Relaxed point defects in CuGe12Si16P3 (P1)

Each is one defect in a periodic cell, named by the atoms that it adds and removes. Nearby atoms may have rearranged, and its site needn't be the most stable one. Unless it was free, the lattice is the bulk crystal's, which may come from another functional.

One Cu vacancy (CuGe24P6Si32, net moment 0.9 μB), relaxed in r2SCAN:
63
Lattice="-3.3647 9.7083 0.0005 -5.6036 1.1777 10.145 1.1043 20.5927 10.1466" pbc="T T T"
Si -2.359 5.447 0.939
Ge -1.198 5.797 3.015
Ge -1.26 8.191 3.481
Si -3.549 8.92 3.512
Si -3.484 11.207 4.024
Ge -2.384 2.261 4.287
Si -2.351 4.623 4.774
Si -4.585 7.784 5.338
Si -3.448 18.24 5.569
Si -0.139 10.808 6.073
Ge -2.422 11.515 6.143
Ge -2.398 13.885 6.679
Si -4.637 14.679 6.856
Ge -4.645 17.063 7.314
Si -3.534 8.195 7.416
Si -0.169 17.931 7.511
Ge -3.363 10.449 8.129
Ge -5.713 11.078 8.148
Ge -2.298 20.789 8.151
Ge -5.728 13.489 8.65
Ge -2.367 23.206 8.656
Ge -1.327 14.296 8.84
Ge -4.677 4.607 8.856
Ge -4.577 7.009 9.234
Ge -1.257 16.694 9.243
P -6.821 7.815 9.425
P -3.505 17.536 9.432
P -6.957 10.017 9.92
P -3.575 19.784 9.907
Cu -2.26 10.889 10.132
P -5.763 3.372 10.534
P -2.38 13.087 10.561
Si -4.511 13.968 10.662
Si -1.146 23.707 10.664
Si -4.613 16.316 11.093
Si -6.831 17.143 11.326
Si -3.477 26.855 11.295
Si -3.424 29.189 11.505
Si -6.778 19.451 11.702
Si -5.652 10.403 11.821
Si -2.293 20.141 11.807
Si -5.755 12.761 12.293
Si -2.389 22.493 12.294
Si -7.993 13.583 12.453
Si -4.622 23.281 12.508
Si -7.913 15.873 12.982
Si -4.557 25.589 12.975
Ge -3.445 16.683 13.159
Ge -3.503 19.077 13.628
Si -5.796 19.793 13.793
Si -5.724 22.09 14.265
Ge -4.628 13.148 14.427
Si -4.598 15.51 14.925
Ge -6.833 16.332 15.082
Ge -3.487 26.018 15.07
Si -6.817 18.677 15.589
Si -5.701 29.121 15.71
Si -2.413 21.688 16.221
Ge -4.686 22.376 16.44
Ge -4.64 24.775 16.848
Si -6.881 25.569 17.005
Ge -6.893 27.947 17.472
Ge -5.544 21.314 18.599

Ni in place of one Cu atom (Cu3Ge48NiP12Si64, charge +1), relaxed in r2SCAN:
128
Lattice="10.0726 9.7067 0.0012 -4.4798 8.5314 -10.1448 -2.2496 10.8852 10.1458" pbc="T T T"
Si 4.41 17.102 -8.763
Si -1.243 10.421 -7.997
Si -3.478 11.218 -7.834
Si 3.294 13.513 -7.309
Ge 1.046 14.326 -7.124
Ge -2.362 7.009 -6.662
Ge 0.985 16.716 -6.652
Si 5.432 17.469 -6.623
Si 2.135 10.027 -6.108
Si 5.48 19.747 -6.13
Ge -0.125 10.801 -5.862
Ge 3.212 20.508 -5.869
Si -0.105 13.157 -5.359
Ge -2.346 13.959 -5.211
Ge 4.371 13.971 -5.224
Si 4.381 16.323 -4.814
Si -2.333 16.298 -4.72
Si -1.198 7.355 -4.574
Si 2.161 17.059 -4.583
Si -1.271 9.63 -4.095
Si 2.089 19.331 -4.09
Ge -3.541 10.352 -4.012
Ge 3.183 10.362 -3.989
Ge -0.187 20.053 -3.999
Ge 3.214 12.731 -3.46
Ge -3.5 12.714 -3.446
Si 0.975 13.52 -3.289
Si 7.689 13.518 -3.289
Si 4.331 23.212 -3.287
Ge -2.396 6.191 -2.825
Ge -5.74 15.879 -2.801
Ge 0.966 15.897 -2.818
Si 2.061 7.01 -2.672
Si -1.293 16.716 -2.673
Si 5.423 16.739 -2.735
Ge 2.238 9.281 -2.014
Ge -0.098 9.932 -2.023
Ge 6.595 9.94 -1.985
Ge -1.096 18.981 -1.992
Ge 5.623 18.988 -2.016
Ge -3.439 19.64 -2.006
Ge 3.277 19.628 -2.026
Ge -0.113 12.332 -1.495
Ge 6.596 12.35 -1.489
Ge 3.245 22.028 -1.492
Ge 0.941 3.448 -1.298
Ge -2.427 13.148 -1.29
Ge 4.281 13.168 -1.311
Ge 0.915 22.824 -1.314
Ge 0.997 5.847 -0.864
Ge -2.352 15.546 -0.867
Ge 4.368 15.568 -0.904
Ge 0.966 25.211 -0.874
P 5.45 6.647 -0.699
P -1.256 6.663 -0.705
P -4.602 16.36 -0.697
P 2.113 16.365 -0.705
P -1.292 8.897 -0.217
P 5.377 8.889 -0.221
P -4.685 18.625 -0.202
P 2.087 18.6 -0.214
Cu -3.35 9.709 -0.004
Cu 3.331 9.724 -0.006
Cu 0.028 19.408 -0.001
P -0.131 2.187 0.384
P -3.484 11.916 0.421
P 3.227 11.936 0.392
P -0.134 21.615 0.395
Si 1.099 12.802 0.521
Si 7.823 12.812 0.518
Si -2.255 22.509 0.516
Si 4.463 22.502 0.524
Si 4.358 24.842 0.945
Si 4.35 5.431 0.961
Si 0.998 15.143 0.952
Si 7.709 15.152 0.953
Si 2.132 6.257 1.205
Si -1.222 15.951 1.206
Si 5.491 15.971 1.186
Si 2.13 25.65 1.165
Si -1.159 18.258 1.548
Si 2.18 8.558 1.559
Si 5.564 18.273 1.574
Si -0.047 9.238 1.711
Si 6.663 9.252 1.669
Si 3.333 18.946 1.713
Si -3.385 18.956 1.705
Si 6.575 11.602 2.143
Si -0.142 11.591 2.157
Si 3.228 21.298 2.156
Si 4.34 12.397 2.327
Si 0.992 22.104 2.319
Si -2.373 12.382 2.37
Si 1.052 4.977 2.841
Si -2.313 14.676 2.847
Si 4.407 14.69 2.835
Ge -1.195 5.799 3.021
Ge -4.56 15.499 3.019
Ge 2.16 15.503 3.022
Ge -1.264 8.187 3.515
Ge 2.092 17.895 3.5
Si 3.169 8.898 3.636
Si -0.198 18.608 3.648
Si 6.519 18.599 3.677
Si 3.237 11.197 4.039
Si 6.601 20.889 4.126
Ge 0.976 11.975 4.284
Ge 4.344 21.682 4.294
Si 1.008 14.332 4.786
Si 7.728 14.334 4.785
Si 4.361 24.042 4.785
Ge -1.233 15.133 4.934
Ge 5.485 15.138 4.933
Si -1.229 17.474 5.426
Si 5.486 17.481 5.447
Si -0.078 8.524 5.585
Si 3.265 18.237 5.584
Si -0.134 10.797 6.08
Si 3.205 20.513 6.058
Ge -2.395 11.52 6.271
Ge -2.389 13.903 6.71
Ge 4.322 13.884 6.681
Si 2.088 14.694 6.855
Ge 2.066 17.069 7.33
Si 6.54 17.851 7.509
Ge 6.658 20.096 8.272
Ge 1.006 13.509 8.649
Ni -2.169 10.934 10.125

Ni in place of one Cu atom (Cu3Ge48NiP12Si64, charge -1), relaxed in r2SCAN:
128
Lattice="10.0726 9.7067 0.0012 -4.4798 8.5314 -10.1448 -2.2496 10.8852 10.1458" pbc="T T T"
Si 4.481 17.131 -8.651
Si -1.265 10.408 -8.002
Si -3.504 11.198 -7.85
Si 3.296 13.507 -7.316
Ge 1.047 14.324 -7.124
Ge -2.385 7.017 -6.652
Ge 0.979 16.72 -6.652
Si 5.391 17.419 -6.517
Si 2.118 10.019 -6.117
Si 5.478 19.722 -6.124
Ge -0.143 10.795 -5.878
Ge 3.219 20.497 -5.871
Si -0.111 13.153 -5.363
Ge -2.354 13.958 -5.218
Ge 4.366 13.959 -5.219
Si -2.349 16.297 -4.708
Si 4.374 16.298 -4.725
Si -1.205 7.347 -4.574
Si 2.153 17.055 -4.57
Si -1.27 9.625 -4.092
Si 2.081 19.334 -4.091
Ge -3.543 10.349 -4.016
Ge 3.178 10.346 -4.01
Ge -0.192 20.054 -4.004
Ge -3.505 12.714 -3.46
Ge 3.213 12.715 -3.46
Si 0.974 13.514 -3.292
Si 7.692 13.51 -3.29
Si 4.326 23.223 -3.29
Ge -2.397 6.184 -2.814
Ge -5.761 15.892 -2.797
Ge 0.956 15.894 -2.814
Si 2.066 7.008 -2.67
Si -1.302 16.72 -2.665
Si 5.417 16.718 -2.679
Ge 2.263 9.28 -2.012
Ge -0.085 9.922 -2.024
Ge 6.648 9.913 -2.022
Ge -1.119 18.992 -2.007
Ge 5.618 18.988 -2.015
Ge -3.474 19.62 -1.993
Ge 3.269 19.627 -2.025
Ge -0.118 12.327 -1.502
Ge 6.605 12.321 -1.495
Ge 3.231 22.034 -1.502
Ge 0.912 3.424 -1.285
Ge -2.435 13.155 -1.311
Ge 4.289 13.152 -1.312
Ge 0.915 22.866 -1.307
Ge 1.002 5.835 -0.871
Ge -2.376 15.551 -0.869
Ge 4.362 15.551 -0.871
Ge 0.998 25.264 -0.867
P -1.249 6.657 -0.7
P 5.467 6.654 -0.699
P -4.621 16.38 -0.697
P 2.105 16.361 -0.699
P -1.288 8.896 -0.216
P 5.436 8.895 -0.216
P 2.066 18.602 -0.218
P -4.746 18.676 -0.194
Cu -3.35 9.706 -0.006
Cu 3.371 9.705 -0.004
Ni -6.687 19.443 0.003
Cu 0.004 19.413 -0.005
P -0.128 2.124 0.376
P -3.491 11.921 0.388
P 3.231 11.921 0.387
P -0.137 21.628 0.389
Si 1.101 12.795 0.513
Si 7.841 12.788 0.511
Si -2.27 22.504 0.512
Si 4.452 22.51 0.511
Si 4.345 24.852 0.944
Si 4.353 5.43 0.954
Si 0.986 15.138 0.953
Si 7.712 15.132 0.952
Si 2.131 6.251 1.201
Si -1.236 15.956 1.201
Si 5.492 15.954 1.204
Si 2.129 25.69 1.201
Si 2.202 8.557 1.564
Si -1.175 18.264 1.557
Si 5.557 18.261 1.565
Si -0.033 9.23 1.71
Si 6.71 9.226 1.697
Si -3.416 18.943 1.686
Si 3.323 18.938 1.706
Si 6.587 11.583 2.139
Si 3.217 21.295 2.144
Si -0.14 11.586 2.151
Si -2.377 12.385 2.325
Si 4.351 12.382 2.32
Si 0.981 22.098 2.32
Si 1.051 4.957 2.831
Si -2.315 14.676 2.842
Si 4.405 14.673 2.838
Ge -1.194 5.789 3.021
Ge -4.562 15.505 3.017
Ge 2.158 15.499 3.02
Ge -1.265 8.183 3.508
Ge 2.087 17.895 3.502
Si 3.162 8.888 3.66
Si -0.21 18.596 3.651
Si 6.514 18.596 3.661
Si 3.234 11.196 4.03
Si 6.596 20.902 4.042
Ge 0.973 11.965 4.286
Ge 4.333 21.675 4.276
Si 1.004 14.328 4.784
Si 7.723 14.325 4.786
Si 4.36 24.037 4.782
Ge -1.24 15.13 4.938
Ge 5.481 15.138 4.932
Si -1.233 17.472 5.433
Si 5.491 17.476 5.445
Si -0.09 8.528 5.589
Si 3.269 18.233 5.578
Si -0.161 10.807 6.072
Si 3.201 20.511 6.059
Ge -2.44 11.515 6.166
Ge -2.388 13.885 6.699
Ge 4.325 13.892 6.688
Si 2.083 14.686 6.858
Ge 2.075 17.066 7.332
Si 6.538 17.913 7.486
Ge 6.761 20.174 8.218
Ge 0.987 13.5 8.643

Ni in place of one Cu atom (Cu3Ge48NiP12Si64, atomic moments summing to 0.6 μB), relaxed in r2SCAN:
128
Lattice="10.0726 9.7067 0.0012 -4.4798 8.5314 -10.1448 -2.2496 10.8852 10.1458" pbc="T T T"
Si 4.442 17.113 -8.705
Si -1.252 10.415 -8
Si -3.489 11.209 -7.838
Si 3.296 13.508 -7.313
Ge 1.047 14.325 -7.123
Ge -2.374 7.012 -6.657
Ge 0.98 16.718 -6.652
Si 5.409 17.441 -6.569
Si 2.127 10.023 -6.114
Si 5.479 19.733 -6.126
Ge -0.133 10.797 -5.869
Ge 3.216 20.502 -5.871
Si -0.107 13.154 -5.361
Ge -2.35 13.957 -5.212
Ge 4.369 13.965 -5.222
Si 4.377 16.312 -4.767
Si -2.341 16.296 -4.712
Si -1.201 7.35 -4.575
Si 2.156 17.056 -4.577
Si -1.271 9.627 -4.093
Si 2.085 19.332 -4.092
Ge -3.541 10.351 -4.016
Ge 3.181 10.354 -4.003
Ge -0.189 20.053 -4.005
Ge -3.502 12.713 -3.451
Ge 3.214 12.723 -3.462
Si 0.975 13.516 -3.291
Si 7.691 13.513 -3.29
Si 4.329 23.215 -3.289
Ge -2.397 6.187 -2.821
Ge -5.751 15.883 -2.804
Ge 0.961 15.894 -2.817
Si 2.064 7.011 -2.671
Si -1.297 16.718 -2.669
Si 5.42 16.729 -2.706
Ge 2.254 9.283 -2.014
Ge -0.09 9.924 -2.025
Ge 6.627 9.924 -2.003
Ge -1.101 18.988 -2.001
Ge 5.622 18.989 -2.017
Ge -3.45 19.631 -2.007
Ge 3.274 19.625 -2.026
Ge -0.114 12.327 -1.499
Ge 6.6 12.334 -1.494
Ge 3.239 22.029 -1.496
Ge 0.932 3.441 -1.296
Ge -2.43 13.15 -1.298
Ge 4.284 13.159 -1.313
Ge 0.916 22.843 -1.313
Ge 1 5.844 -0.867
Ge -2.36 15.548 -0.868
Ge 4.365 15.559 -0.888
Ge 0.982 25.236 -0.871
P 5.459 6.649 -0.699
P -1.253 6.659 -0.704
P -4.61 16.363 -0.702
P 2.109 16.363 -0.703
P -1.288 8.896 -0.218
P 5.408 8.891 -0.221
P -4.696 18.638 -0.207
P 2.076 18.601 -0.217
Cu -3.349 9.706 -0.007
Cu 3.353 9.714 -0.007
Cu 0.016 19.409 -0.002
Ni -6.653 19.461 -0.001
P -0.131 2.176 0.38
P -3.486 11.917 0.405
P 3.231 11.927 0.388
P -0.134 21.621 0.39
Si 1.101 12.798 0.516
Si 7.826 12.804 0.514
Si -2.261 22.506 0.512
Si 4.459 22.504 0.518
Si 4.352 24.846 0.944
Si 4.352 5.43 0.959
Si 0.993 15.14 0.952
Si 7.709 15.145 0.952
Si 2.132 6.253 1.205
Si -1.228 15.954 1.205
Si 5.49 15.964 1.195
Si 2.129 25.666 1.182
Si 2.196 8.557 1.561
Si -1.165 18.261 1.555
Si 5.561 18.268 1.569
Si -0.037 9.232 1.71
Si 6.682 9.238 1.682
Si -3.399 18.949 1.697
Si 3.327 18.941 1.709
Si 6.58 11.592 2.141
Si -0.14 11.587 2.152
Si 3.223 21.296 2.151
Si -2.374 12.382 2.349
Si 4.345 12.389 2.323
Si 0.987 22.099 2.318
Si 1.051 4.968 2.839
Si -2.312 14.675 2.845
Si 4.407 14.681 2.836
Ge -1.195 5.795 3.021
Ge -4.561 15.501 3.017
Ge 2.16 15.501 3.021
Ge -1.266 8.187 3.511
Ge 2.087 17.895 3.5
Si 3.164 8.891 3.65
Si -0.206 18.6 3.652
Si 6.515 18.597 3.669
Si 3.237 11.195 4.032
Si 6.599 20.895 4.085
Ge 0.976 11.969 4.282
Ge 4.34 21.678 4.286
Si 1.007 14.33 4.784
Si 7.726 14.329 4.784
Si 4.361 24.04 4.783
Ge -1.236 15.132 4.936
Ge 5.484 15.138 4.933
Si -1.231 17.472 5.432
Si 5.488 17.479 5.446
Si -0.083 8.525 5.584
Si 3.267 18.236 5.58
Si -0.146 10.801 6.072
Si 3.204 20.513 6.06
Ge -2.415 11.515 6.218
Ge -2.388 13.895 6.703
Ge 4.324 13.887 6.682
Si 2.087 14.692 6.855
Ge 2.071 17.07 7.331
Si 6.54 17.882 7.497
Ge 6.716 20.134 8.243
Ge 1 13.504 8.644

One interstitial H atom (Cu2Ge24HP6Si32), relaxed in r2SCAN with the lattice free:
65
Lattice="3.359 -9.7812 -0.0157 5.6058 -1.1984 -10.1231 14.5572 -18.3548 10.0924" pbc="T T T"
Ge 7.756 -5.171 -7.169
Ge 11.071 -12.551 -6.674
Si 8.786 -11.82 -6.519
Si 8.845 -9.504 -6.112
Ge 6.589 -8.722 -5.864
Si 6.623 -6.337 -5.395
Si 4.38 -3.184 -4.733
Si 12.244 -12.157 -4.597
Si 15.545 -19.651 -4.124
Ge 9.912 -9.156 -4.001
Ge 13.302 -16.55 -3.495
Si 11.094 -15.672 -3.366
Ge 11.048 -13.312 -2.855
Si 18.914 -22.348 -2.715
Si 8.77 -12.551 -2.679
Ge 6.692 -9.485 -2.073
Ge 16.716 -19.373 -2.043
Ge 8.974 -10.272 -2.036
Ge 6.676 -7.088 -1.593
Ge 16.697 -16.954 -1.529
Ge 14.382 -16.121 -1.343
Ge 4.333 -6.346 -1.335
Ge 14.449 -13.709 -0.907
Ge 4.287 -3.962 -0.902
P 12.195 -12.883 -0.735
P 2.076 -3.14 -0.732
P 15.507 -20.418 -0.258
P 5.45 -9.923 -0.118
Cu 20.024 -19.511 -0.028
Cu 10.091 -9.791 -0.034
H 5.591 -8.518 0.132
P 13.318 -17.354 0.357
P 3.18 -7.518 0.376
Si 21.219 -26.234 0.494
Si 11.19 -16.462 0.473
Si 21.166 -23.909 0.84
Si 11.07 -14.108 0.918
Si 18.956 -23.088 1.142
Si 8.833 -13.302 1.131
Si 18.972 -20.776 1.507
Si 8.914 -10.978 1.511
Si 16.752 -20.069 1.684
Si 6.731 -10.186 1.762
Si 16.666 -17.709 2.121
Si 6.636 -7.855 2.206
Si 14.44 -16.886 2.306
Si 4.36 -7.094 2.317
Si 17.852 -24.354 2.783
Si 7.763 -14.568 2.799
Ge 12.249 -13.739 2.982
Ge 15.536 -21.127 3.472
Si 13.25 -20.402 3.596
Si 13.325 -18.085 4.017
Ge 11.096 -17.236 4.283
Si 11.105 -14.899 4.749
Ge 18.938 -23.893 4.87
Ge 8.861 -14.103 4.88
Si 8.85 -11.753 5.386
Si 16.712 -20.794 5.554
Si 20.034 -28.275 6
Ge 14.416 -17.747 6.119
Ge 17.78 -25.149 6.627
Si 15.54 -24.351 6.786
Ge 15.562 -22.013 7.312
Ge 13.441 -18.87 8.064

One interstitial He atom (Cu2Ge24HeP6Si32), relaxed in r2SCAN with the lattice free:
65
Lattice="3.369 -9.7157 0.0028 5.6101 -1.1754 -10.1555 14.5826 -18.2576 10.1628" pbc="T T T"
Si 6.625 -5.458 -9.218
Ge 7.793 -5.098 -7.15
Ge 11.091 -12.42 -6.663
Si 8.801 -11.717 -6.513
Si 8.876 -9.408 -6.13
Ge 6.62 -8.629 -5.881
Si 6.647 -6.268 -5.387
Si 4.404 -3.123 -4.735
Si 12.27 -12.077 -4.586
Si 15.576 -19.51 -4.1
Ge 9.934 -9.078 -4.022
Ge 13.327 -16.429 -3.477
Si 11.095 -15.63 -3.302
He 15.567 -14.83 -3.076
Ge 11.08 -13.247 -2.828
Si 18.92 -22.085 -2.673
Si 8.825 -12.414 -2.686
Ge 16.764 -19.219 -2.029
Ge 9.019 -10.146 -2.03
Ge 6.673 -9.505 -2.035
Ge 16.737 -16.82 -1.502
Ge 6.64 -7.098 -1.511
Ge 14.391 -16.009 -1.287
Ge 4.326 -6.271 -1.32
Ge 14.48 -13.577 -0.877
Ge 4.395 -3.868 -0.893
P 12.227 -12.774 -0.711
P 2.139 -3.058 -0.718
P 15.559 -20.246 -0.228
P 5.464 -10.53 -0.233
Cu 13.495 -19.439 -0.017
Cu 3.405 -9.714 -0.016
P 13.347 -17.234 0.399
P 3.266 -7.506 0.371
Si 21.323 -26.066 0.511
Si 11.219 -16.346 0.51
Si 11.116 -13.998 0.948
Si 18.983 -22.896 1.196
Si 8.892 -13.181 1.184
Si 19.054 -20.585 1.549
Si 8.957 -10.872 1.545
Si 16.815 -19.916 1.708
Si 6.72 -10.199 1.701
Si 16.717 -17.557 2.149
Si 6.616 -7.841 2.145
Si 14.478 -16.757 2.329
Si 4.377 -7.046 2.313
Si 17.904 -24.176 2.839
Si 7.794 -14.465 2.807
Ge 12.285 -13.643 3.017
Ge 15.579 -20.965 3.501
Si 13.286 -20.259 3.649
Si 13.365 -17.95 4.035
Ge 11.107 -17.173 4.277
Si 11.13 -14.815 4.772
Ge 18.992 -23.717 4.923
Ge 8.863 -14.013 4.885
Si 8.88 -11.659 5.423
Si 16.765 -20.622 5.576
Si 20.071 -28.056 6.057
Ge 14.434 -17.617 6.136
Ge 17.858 -24.968 6.681
Si 15.628 -24.185 6.855
Ge 15.575 -21.78 7.336
Ge 13.506 -18.656 8.133

One interstitial Li atom (Cu2Ge24LiP6Si32), relaxed in r2SCAN with the lattice free:
65
Lattice="3.3407 -9.7272 -0.0196 5.6179 -1.1813 -10.1611 14.5231 -18.2338 10.1111" pbc="T T T"
Si 6.608 -5.465 -9.23
Ge 7.774 -5.099 -7.159
Ge 11.056 -12.427 -6.694
Si 8.764 -11.732 -6.535
Si 8.826 -9.413 -6.191
Ge 6.579 -8.626 -5.901
Si 6.621 -6.271 -5.404
Si 4.381 -3.126 -4.74
Si 12.224 -12.089 -4.611
Si 15.528 -19.528 -4.162
Ge 9.874 -9.087 -4.089
Ge 13.276 -16.404 -3.524
Si 11.028 -15.637 -3.35
Ge 11.033 -13.274 -2.873
Si 18.864 -22.124 -2.752
Si 8.784 -12.447 -2.716
Ge 16.785 -19.228 -2.081
Ge 8.936 -10.177 -2.06
Ge 6.609 -9.491 -2.045
Li 14.387 -18.388 -1.88
Ge 16.701 -16.77 -1.56
Ge 6.608 -7.084 -1.531
Ge 14.366 -15.875 -1.345
Ge 4.291 -6.263 -1.338
Ge 17.776 -23.219 -0.927
Ge 4.363 -3.864 -0.892
P 12.154 -12.76 -0.755
P 2.104 -3.056 -0.724
P 15.517 -20.214 -0.258
P 5.431 -10.522 -0.242
Cu 3.367 -9.712 -0.02
Cu 10.055 -9.729 -0.001
P 13.304 -17.198 0.333
P 3.23 -7.499 0.356
Si 21.236 -26.043 0.454
Si 11.157 -16.342 0.47
Si 11.06 -14.001 0.905
Si 18.913 -22.88 1.152
Si 8.839 -13.193 1.161
Si 18.983 -20.564 1.497
Si 8.899 -10.885 1.549
Si 16.751 -19.876 1.674
Si 6.672 -10.187 1.688
Si 16.657 -17.534 2.104
Si 6.586 -7.836 2.124
Si 14.422 -16.743 2.283
Si 4.353 -7.028 2.293
Si 17.816 -24.168 2.778
Si 7.748 -14.461 2.803
Ge 12.227 -13.622 2.972
Ge 15.511 -20.952 3.444
Si 13.221 -20.254 3.611
Si 13.293 -17.938 3.983
Ge 11.037 -17.154 4.231
Si 11.077 -14.795 4.731
Ge 18.904 -23.702 4.866
Ge 8.838 -13.993 4.886
Si 8.832 -11.651 5.399
Si 16.683 -20.604 5.522
Si 19.979 -28.046 5.98
Ge 14.376 -17.581 6.075
Ge 17.743 -24.943 6.619
Si 15.504 -24.15 6.777
Ge 15.494 -21.785 7.268
Ge 13.509 -18.677 8.072

One interstitial Ni atom (Cu2Ge24NiP6Si32), relaxed in r2SCAN with the lattice free:
65
Lattice="3.3555 -9.764 -0.0262 5.5816 -1.2134 -10.1548 14.5583 -18.3062 10.1266" pbc="T T T"
Ge 7.76 -5.157 -7.154
Ge 11.063 -12.523 -6.696
Si 8.771 -11.789 -6.542
Si 8.828 -9.471 -6.124
Ge 6.576 -8.683 -5.88
Si 6.6 -6.345 -5.404
Si 4.381 -3.146 -4.729
Si 12.216 -12.179 -4.604
Si 15.52 -19.653 -4.118
Ge 9.907 -9.142 -4.017
Ge 13.284 -16.533 -3.494
Si 11.028 -15.782 -3.377
Ge 11.018 -13.441 -2.921
Si 18.848 -22.239 -2.717
Si 8.803 -12.508 -2.709
Ge 16.703 -19.312 -2.051
Ge 6.633 -9.578 -2.06
Ge 8.987 -10.23 -2.031
Ge 16.688 -16.899 -1.541
Ge 6.594 -7.163 -1.526
Ge 14.377 -16.06 -1.349
Ge 4.283 -6.322 -1.335
Ge 14.436 -13.658 -0.9
Ge 4.342 -3.908 -0.906
P 12.12 -13.154 -0.842
P 2.095 -3.081 -0.729
P 5.422 -10.594 -0.27
P 15.49 -19.964 -0.151
Cu 13.348 -19.338 -0.014
Cu 3.369 -9.755 -0.038
Ni 10.762 -11.857 0.18
P 13.255 -17.183 0.396
P 3.233 -7.541 0.374
Si 21.241 -26.17 0.461
Si 11.09 -16.434 0.506
Si 21.13 -23.816 0.906
Si 11.067 -14.123 0.925
Si 8.836 -13.233 1.127
Si 18.902 -22.987 1.162
Si 18.987 -20.666 1.523
Si 8.938 -10.922 1.57
Si 16.779 -19.903 1.712
Si 6.686 -10.251 1.65
Si 16.674 -17.58 2.165
Si 6.569 -7.91 2.156
Si 14.425 -16.8 2.328
Si 4.354 -7.061 2.316
Si 17.837 -24.266 2.817
Si 7.793 -14.515 2.812
Ge 12.231 -13.699 2.993
Ge 15.539 -21.052 3.445
Si 13.257 -20.337 3.642
Si 13.314 -18.017 4.017
Ge 11.055 -17.251 4.258
Si 11.096 -14.875 4.761
Ge 18.933 -23.8 4.895
Ge 8.861 -14.062 4.911
Si 8.855 -11.717 5.423
Si 16.712 -20.697 5.53
Si 19.997 -28.175 6
Ge 14.376 -17.672 6.124
Ge 17.766 -25.058 6.638
Si 15.533 -24.246 6.809
Ge 15.516 -21.861 7.28
Ge 13.461 -18.755 8.108

One interstitial O atom (Cu2Ge24OP6Si32), relaxed in r2SCAN with the lattice free:
65
Lattice="3.3606 -9.7957 -0.0166 5.5992 -1.2043 -10.1433 14.5558 -18.3842 10.1142" pbc="T T T"
Si 6.593 -5.142 -9.17
Ge 7.777 -5.084 -7.118
Ge 11.054 -12.49 -6.678
Si 8.758 -11.795 -6.516
Si 8.842 -9.477 -6.136
Ge 6.588 -8.689 -5.902
Si 6.61 -6.308 -5.403
Si 4.373 -3.151 -4.731
Si 12.232 -12.18 -4.617
Si 15.52 -19.703 -4.179
Ge 9.909 -9.133 -4.036
Ge 13.305 -16.547 -3.499
Si 11.067 -15.731 -3.346
Ge 11.039 -13.346 -2.863
Si 18.871 -22.327 -2.736
Si 8.785 -12.507 -2.702
Ge 16.694 -19.474 -2.129
Ge 8.988 -10.221 -2.058
Ge 6.667 -9.504 -2.084
Ge 16.668 -17.102 -1.623
Ge 6.612 -7.104 -1.544
Ge 14.406 -16.129 -1.347
Ge 4.28 -6.31 -1.332
Ge 14.467 -13.699 -0.909
Ge 4.353 -3.886 -0.889
P 12.195 -12.895 -0.744
P 2.152 -2.908 -0.736
P 15.504 -20.441 -0.285
P 5.488 -10.521 -0.291
Cu 13.453 -19.579 -0.062
O 21.328 -25.004 0.307
P 13.321 -17.356 0.334
P 3.313 -7.67 0.331
Si 21.284 -26.632 0.351
Si 11.19 -16.46 0.463
Si 11.079 -14.109 0.919
Si 18.881 -22.973 1.169
Si 8.859 -13.27 1.159
Si 18.964 -20.677 1.519
Si 8.928 -10.946 1.519
Si 16.719 -20.083 1.683
Si 6.704 -10.23 1.679
Si 16.646 -17.748 2.123
Si 6.601 -7.867 2.13
Si 14.439 -16.864 2.269
Si 4.349 -7.089 2.288
Si 17.861 -24.35 2.782
Si 7.761 -14.566 2.78
Ge 12.244 -13.755 2.994
Ge 15.52 -21.156 3.466
Si 13.245 -20.401 3.603
Si 13.335 -18.074 3.982
Ge 11.082 -17.285 4.241
Si 11.095 -14.919 4.755
Ge 18.926 -23.885 4.878
Ge 8.851 -14.109 4.874
Si 8.849 -11.757 5.38
Si 16.71 -20.766 5.534
Si 20.016 -28.257 5.987
Ge 14.387 -17.736 6.092
Ge 17.778 -25.154 6.625
Si 15.543 -24.36 6.822
Ge 15.528 -21.948 7.295
Ge 13.457 -18.849 8.059
Cu 14.588 -18.439 10.06

One interstitial Zn atom (Cu2Ge24P6Si32Zn), relaxed in r2SCAN with the lattice free:
65
Lattice="3.3184 -9.8412 -0.0226 5.5845 -1.1968 -10.1471 14.4778 -18.4269 10.1143" pbc="T T T"
Ge 7.692 -5.188 -7.187
Ge 11.001 -12.6 -6.725
Si 8.723 -11.878 -6.516
Si 8.797 -9.544 -6.132
Ge 6.537 -8.779 -5.874
Si 6.569 -6.371 -5.41
Ge 14.355 -15.364 -5.262
Si 4.348 -3.203 -4.742
Si 12.16 -12.191 -4.636
Si 15.459 -19.742 -4.15
Ge 9.862 -9.178 -4.019
Ge 13.196 -16.619 -3.517
Si 10.995 -15.713 -3.39
Ge 10.965 -13.346 -2.886
Si 18.756 -22.461 -2.756
Si 8.687 -12.553 -2.709
Ge 6.652 -9.471 -2.072
Ge 16.631 -19.494 -2.047
Ge 8.935 -10.277 -2.044
Ge 6.633 -7.078 -1.606
Ge 16.589 -17.059 -1.543
Ge 14.279 -16.197 -1.36
Ge 4.287 -6.343 -1.358
Ge 14.359 -13.768 -0.917
Ge 4.3 -3.942 -0.911
P 1.929 -3.564 -0.82
P 12.105 -12.936 -0.746
Zn 0.867 -1.638 -0.362
P 15.409 -20.522 -0.267
P 5.504 -9.638 -0.064
Cu 23.132 -29.193 -0.028
Cu 10.043 -9.817 -0.033
P 13.227 -17.431 0.344
P 3.13 -7.426 0.401
Si 21.014 -26.421 0.515
Si 11.092 -16.539 0.466
Si 20.935 -24.147 0.92
Si 10.981 -14.174 0.909
Si 18.784 -23.201 1.158
Si 8.749 -13.336 1.152
Si 18.926 -20.871 1.524
Si 8.875 -11.006 1.517
Si 16.668 -20.187 1.659
Si 6.695 -10.19 1.752
Si 16.553 -17.838 2.151
Si 6.586 -7.887 2.2
Si 14.338 -16.972 2.298
Si 4.327 -7.111 2.335
Si 17.706 -24.493 2.796
Si 7.683 -14.64 2.799
Ge 12.149 -13.804 2.99
Ge 15.45 -21.24 3.465
Si 13.159 -20.502 3.594
Si 13.228 -18.172 4.005
Ge 11 -17.323 4.266
Si 11 -14.999 4.727
Ge 18.807 -23.994 4.872
Si 8.779 -11.81 5.374
Si 16.607 -20.883 5.559
Si 19.915 -28.409 6.027
Ge 14.346 -17.811 6.085
Ge 17.663 -25.27 6.623
Si 12.077 -14.716 6.766
Ge 15.374 -22.23 7.18
Ge 13.413 -18.965 8.022
